Relaxed structures: Cs2NaMnH6

Films of Cs2NaMnH6 with (11-20) faces were cut to different thicknesses. Each has the bulk's composition, and bare surfaces. Indices refer to the conventional cell of the ordered crystal (P-3m1). The in-plane lattice was held at the bulk's, and all atoms relaxed.

Cs2NaMnH6 (P-3m1), spin-polarized, relaxed in r2SCAN+rVV10:
{"group": "P-3m1", "cell": {"a": 6.179, "c": 5.491}, "sites": [["Cs", "2d", "1/3", "2/3", 0.2748], ["H", "6i", 0.1292, 0.2584, 0.6736], ["Mn", "1b", 0, 0, 0.5], ["Na", "1a", 0, 0, 0]]}

The (11-20) surface of Cs2NaMnH6 (P-3m1), 6.2 Å film, spin-polarized, relaxed in HSE06:
20
Lattice="10.9005 0 0 0 5.578 0 0 0 18.4543" pbc="T T F"
H 4.738 1.891 6.816
H 6.162 3.687 6.816
Na 5.45 0 7.616
Cs 2.035 1.575 7.674
Cs 8.866 4.003 7.674
H 6.82 1.801 7.975
Mn 5.45 2.789 8.001
H 4.08 3.777 7.975
H 4.728 1.762 9.175
H 6.173 3.816 9.175
H 10.178 1.762 9.279
H 0.722 3.816 9.279
H 1.37 1.801 10.48
Mn 0 2.789 10.454
H 9.53 3.777 10.48
Na 0 0 10.838
Cs 7.485 1.575 10.78
Cs 3.416 4.003 10.78
H 10.188 1.891 11.638
H 0.712 3.687 11.638

The (11-20) surface of Cs2NaMnH6 (P-3m1), 6.2 Å film, spin-polarized, relaxed in PBEsol:
20
Lattice="10.7028 0 0 0 5.6076 0 0 0 18.4543" pbc="T T F"
H 4.663 1.959 6.84
H 6.04 3.649 6.84
Na 5.351 0 7.584
Cs 1.982 1.564 7.726
Cs 8.721 4.044 7.726
H 6.711 1.844 7.961
H 3.992 3.763 7.961
Mn 5.351 2.804 8.055
H 4.62 1.748 9.17
H 6.083 3.86 9.17
H 9.971 1.748 9.284
H 0.732 3.86 9.284
Mn 0 2.804 10.399
H 1.36 1.844 10.494
H 9.343 3.763 10.494
Cs 7.333 1.564 10.729
Cs 3.37 4.044 10.729
Na 0 0 10.87
H 10.014 1.959 11.615
H 0.689 3.649 11.615

The (11-20) surface of Cs2NaMnH6 (P-3m1), 6.2 Å film, spin-polarized, relaxed in r2SCAN:
20
Lattice="10.888 0 0 0 5.5654 0 0 0 18.4543" pbc="T T F"
H 4.734 1.915 6.799
H 6.154 3.65 6.799
Na 5.444 0 7.567
Cs 2.022 1.493 7.704
Cs 8.866 4.072 7.704
H 6.814 1.808 7.952
Mn 5.444 2.783 7.997
H 4.074 3.757 7.952
H 4.724 1.755 9.166
H 6.164 3.811 9.166
H 10.168 1.755 9.288
H 0.72 3.811 9.288
H 1.37 1.808 10.502
Mn 0 2.783 10.457
H 9.518 3.757 10.502
Cs 7.466 1.493 10.75
Cs 3.422 4.072 10.75
Na 0 0 10.887
H 10.178 1.915 11.656
H 0.71 3.65 11.656

The (11-20) surface of Cs2NaMnH6 (P-3m1), 6.2 Å film, spin-polarized, relaxed in r2SCAN+rVV10:
20
Lattice="10.7019 0 0 0 5.4916 0 0 0 18.4543" pbc="T T F"
H 4.628 1.904 6.76
H 6.074 3.588 6.76
Na 5.351 0 7.475
Cs 1.954 1.397 7.744
Cs 8.748 4.095 7.744
H 6.722 1.771 7.917
H 3.98 3.72 7.917
Mn 5.351 2.746 7.967
H 4.632 1.719 9.136
H 6.07 3.772 9.136
H 9.982 1.719 9.318
H 0.719 3.772 9.318
H 1.371 1.771 10.538
Mn 0 2.746 10.488
H 9.331 3.72 10.538
Cs 7.305 1.397 10.71
Cs 3.397 4.095 10.71
Na 0 0 10.979
H 9.979 1.904 11.694
H 0.723 3.588 11.694

The (11-20) surface of Cs2NaMnH6 (P-3m1), 9.3 Å film, spin-polarized, relaxed in HSE06:
30
Lattice="10.9005 0 0 0 5.578 0 0 0 21.5439" pbc="T T F"
H 4.678 1.908 6.592
H 6.223 3.67 6.592
Na 5.45 0 7.294
Cs 2.067 1.732 7.765
H 6.797 1.762 7.77
Mn 5.45 2.789 7.764
H 4.103 3.816 7.77
Cs 8.834 3.846 7.765
H 4.703 1.787 8.92
H 6.197 3.791 8.92
H 10.248 1.803 9.564
H 0.652 3.775 9.564
Na 0 0 10.772
Cs 7.129 1.425 10.772
H 1.392 1.84 10.772
Mn 0 2.789 10.772
H 9.509 3.738 10.772
Cs 3.771 4.153 10.772
H 10.248 1.803 11.98
H 0.652 3.775 11.98
H 4.703 1.787 12.624
H 6.197 3.791 12.624
Cs 2.067 1.732 13.779
H 6.797 1.762 13.773
Mn 5.45 2.789 13.78
H 4.103 3.816 13.773
Cs 8.834 3.846 13.779
Na 5.45 0 14.25
H 4.678 1.908 14.952
H 6.223 3.67 14.952

The (11-20) surface of Cs2NaMnH6 (P-3m1), 9.3 Å film, spin-polarized, relaxed in PBEsol:
30
Lattice="10.7028 0 0 0 5.6076 0 0 0 21.5439" pbc="T T F"
H 4.596 1.97 6.652
H 6.107 3.638 6.652
Na 5.351 0 7.328
H 6.687 1.807 7.815
Mn 5.351 2.804 7.846
H 4.016 3.8 7.815
Cs 1.977 1.72 7.878
Cs 8.726 3.888 7.878
H 4.617 1.781 8.96
H 6.086 3.827 8.96
H 10.039 1.826 9.58
H 0.664 3.782 9.58
Na 0 0 10.772
Cs 7.05 1.456 10.772
H 1.398 1.885 10.772
Mn 0 2.804 10.772
H 9.304 3.723 10.772
Cs 3.653 4.152 10.772
H 10.039 1.826 11.964
H 0.664 3.782 11.964
H 4.617 1.781 12.584
H 6.086 3.827 12.584
Cs 1.977 1.72 13.666
H 6.687 1.807 13.729
Mn 5.351 2.804 13.698
H 4.016 3.8 13.729
Cs 8.726 3.888 13.666
Na 5.351 0 14.216
H 4.596 1.97 14.892
H 6.107 3.638 14.892

The (11-20) surface of Cs2NaMnH6 (P-3m1), 9.3 Å film, spin-polarized, relaxed in r2SCAN:
30
Lattice="10.888 0 0 0 5.5654 0 0 0 21.5439" pbc="T T F"
H 4.681 1.923 6.597
H 6.207 3.642 6.597
Na 5.444 0 7.295
Cs 2.059 1.643 7.795
H 6.794 1.773 7.779
Mn 5.444 2.783 7.782
H 4.094 3.793 7.779
Cs 8.829 3.923 7.795
H 4.71 1.782 8.938
H 6.178 3.783 8.938
H 10.228 1.812 9.563
H 0.661 3.753 9.563
Na 0 0 10.772
Cs 7.132 1.382 10.772
H 1.395 1.85 10.772
Mn 0 2.783 10.772
H 9.493 3.715 10.772
Cs 3.756 4.183 10.772
H 10.228 1.812 11.98
H 0.661 3.753 11.98
H 4.71 1.782 12.606
H 6.178 3.783 12.606
Cs 2.059 1.643 13.749
Cs 8.829 3.923 13.749
H 6.794 1.773 13.765
Mn 5.444 2.783 13.762
H 4.094 3.793 13.765
Na 5.444 0 14.249
H 4.681 1.923 14.947
H 6.207 3.642 14.947

The (11-20) surface of Cs2NaMnH6 (P-3m1), 9.3 Å film, spin-polarized, relaxed in r2SCAN+rVV10:
30
Lattice="10.7019 0 0 0 5.4916 0 0 0 21.5439" pbc="T T F"
H 4.589 1.904 6.606
H 6.113 3.588 6.606
Na 5.351 0 7.286
Cs 2 1.542 7.82
H 6.709 1.745 7.796
Mn 5.351 2.746 7.802
H 3.993 3.747 7.796
Cs 8.702 3.95 7.82
H 4.622 1.741 8.957
H 6.08 3.751 8.957
H 10.036 1.784 9.56
H 0.666 3.708 9.56
Na 0 0 10.772
Cs 7.013 1.32 10.772
H 1.394 1.814 10.772
Mn 0 2.746 10.772
H 9.307 3.678 10.772
Cs 3.689 4.172 10.772
H 10.036 1.784 11.984
H 0.666 3.708 11.984
H 4.622 1.741 12.587
H 6.08 3.751 12.587
Cs 2 1.542 13.724
H 6.709 1.745 13.748
Mn 5.351 2.746 13.742
H 3.993 3.747 13.748
Cs 8.702 3.95 13.724
Na 5.351 0 14.258
H 4.589 1.904 14.938
H 6.113 3.588 14.938

The (11-20) surface of Cs2NaMnH6 (P-3m1), 12.4 Å film, spin-polarized, relaxed in HSE06:
40
Lattice="10.9005 0 0 0 5.578 0 0 0 24.6335" pbc="T T F"
H 4.711 1.895 6.637
H 6.189 3.683 6.637
Na 5.45 0 7.423
Cs 2.072 1.68 7.669
Cs 8.828 3.898 7.669
H 6.809 1.781 7.83
Mn 5.45 2.789 7.816
H 4.091 3.797 7.83
H 4.713 1.775 8.974
H 6.187 3.803 8.974
H 10.23 1.802 9.382
H 0.671 3.776 9.382
Na 0 0 10.607
H 1.381 1.825 10.608
Mn 0 2.789 10.587
H 9.519 3.753 10.608
Cs 7.213 1.586 10.826
Cs 3.687 3.992 10.826
H 10.224 1.82 11.78
H 0.677 3.758 11.78
H 4.774 1.82 12.854
H 6.127 3.758 12.854
Cs 1.763 1.586 13.807
Cs 9.138 3.992 13.807
Na 5.45 0 14.026
H 6.831 1.825 14.025
Mn 5.45 2.789 14.047
H 4.069 3.753 14.025
H 4.779 1.802 15.251
H 6.121 3.776 15.251
H 10.163 1.775 15.659
H 0.737 3.803 15.659
H 1.359 1.781 16.803
Mn 0 2.789 16.817
H 9.541 3.797 16.803
Cs 7.523 1.68 16.965
Cs 3.378 3.898 16.965
Na 0 0 17.211
H 10.162 1.895 17.997
H 0.739 3.683 17.997

The (11-20) surface of Cs2NaMnH6 (P-3m1), 12.4 Å film, spin-polarized, relaxed in PBEsol:
40
Lattice="10.7028 0 0 0 5.6076 0 0 0 24.6335" pbc="T T F"
H 4.633 1.958 6.72
H 6.07 3.65 6.72
Na 5.351 0 7.48
Cs 1.991 1.666 7.811
Cs 8.712 3.942 7.811
H 6.698 1.823 7.9
Mn 5.351 2.804 7.925
H 4.004 3.784 7.9
H 4.618 1.769 9.032
H 6.085 3.839 9.032
H 10.029 1.821 9.441
H 0.674 3.787 9.441
Mn 0 2.804 10.63
Na 0 0 10.681
H 1.378 1.861 10.674
H 9.325 3.747 10.674
Cs 7.102 1.619 10.881
Cs 3.6 3.989 10.881
H 10.025 1.856 11.817
H 0.678 3.751 11.817
H 4.673 1.856 12.816
H 6.03 3.751 12.816
Cs 1.751 1.619 13.753
Cs 8.952 3.989 13.753
Na 5.351 0 13.952
H 6.729 1.861 13.959
Mn 5.351 2.804 14.004
H 3.974 3.747 13.959
H 4.677 1.821 15.193
H 6.025 3.787 15.193
H 9.969 1.769 15.601
H 0.734 3.839 15.601
H 1.347 1.823 16.734
Mn 0 2.804 16.708
H 9.356 3.784 16.734
Cs 7.342 1.666 16.822
Cs 3.361 3.942 16.822
Na 0 0 17.154
H 9.984 1.958 17.914
H 0.719 3.65 17.914

The (11-20) surface of Cs2NaMnH6 (P-3m1), 12.4 Å film, spin-polarized, relaxed in r2SCAN:
40
Lattice="10.888 0 0 0 5.5654 0 0 0 24.6335" pbc="T T F"
H 4.716 1.912 6.654
H 6.172 3.653 6.654
Na 5.444 0 7.431
Cs 2.065 1.592 7.711
Cs 8.823 3.974 7.711
H 6.807 1.791 7.845
Mn 5.444 2.783 7.847
H 4.082 3.774 7.845
H 4.715 1.767 9.001
H 6.173 3.799 9.001
H 10.21 1.808 9.4
H 0.678 3.758 9.4
Na 0 0 10.637
H 1.384 1.834 10.633
Mn 0 2.783 10.604
H 9.504 3.732 10.633
Cs 7.211 1.535 10.832
Cs 3.677 4.03 10.832
H 10.208 1.832 11.801
H 0.68 3.733 11.801
H 4.764 1.832 12.833
H 6.124 3.733 12.833
Cs 1.767 1.535 13.802
Cs 9.121 4.03 13.802
Na 5.444 0 13.997
H 6.828 1.834 14.001
Mn 5.444 2.783 14.029
H 4.06 3.732 14.001
H 4.766 1.808 15.233
H 6.122 3.758 15.233
H 10.159 1.767 15.632
H 0.729 3.799 15.632
H 1.362 1.791 16.789
Mn 0 2.783 16.786
H 9.526 3.774 16.789
Cs 7.509 1.592 16.922
Cs 3.379 3.974 16.922
Na 0 0 17.203
H 10.16 1.912 17.98
H 0.728 3.653 17.98

The (11-20) surface of Cs2NaMnH6 (P-3m1), 12.4 Å film, spin-polarized, relaxed in r2SCAN+rVV10:
40
Lattice="10.7019 0 0 0 5.4916 0 0 0 24.6335" pbc="T T F"
H 4.62 1.895 6.67
H 6.082 3.597 6.67
Na 5.351 0 7.419
Cs 2.006 1.488 7.77
Cs 8.696 4.003 7.77
H 6.72 1.761 7.867
Mn 5.351 2.746 7.874
H 3.982 3.73 7.867
H 4.624 1.727 9.028
H 6.078 3.764 9.028
H 10.02 1.776 9.437
H 0.682 3.716 9.437
Mn 0 2.746 10.644
Na 0 0 10.688
H 1.385 1.8 10.673
H 9.317 3.692 10.673
Cs 7.085 1.45 10.831
Cs 3.617 4.042 10.831
H 10.02 1.805 11.845
H 0.682 3.687 11.845
H 4.669 1.805 12.789
H 6.033 3.687 12.789
Cs 1.734 1.45 13.802
Cs 8.968 4.042 13.802
Na 5.351 0 13.946
H 6.736 1.8 13.961
Mn 5.351 2.746 13.99
H 3.966 3.692 13.961
H 4.669 1.776 15.196
H 6.033 3.716 15.196
H 9.975 1.727 15.606
H 0.727 3.764 15.606
H 1.369 1.761 16.767
Mn 0 2.746 16.76
H 9.333 3.73 16.767
Cs 7.357 1.488 16.863
Cs 3.345 4.003 16.863
Na 0 0 17.214
H 9.971 1.895 17.963
H 0.731 3.597 17.963
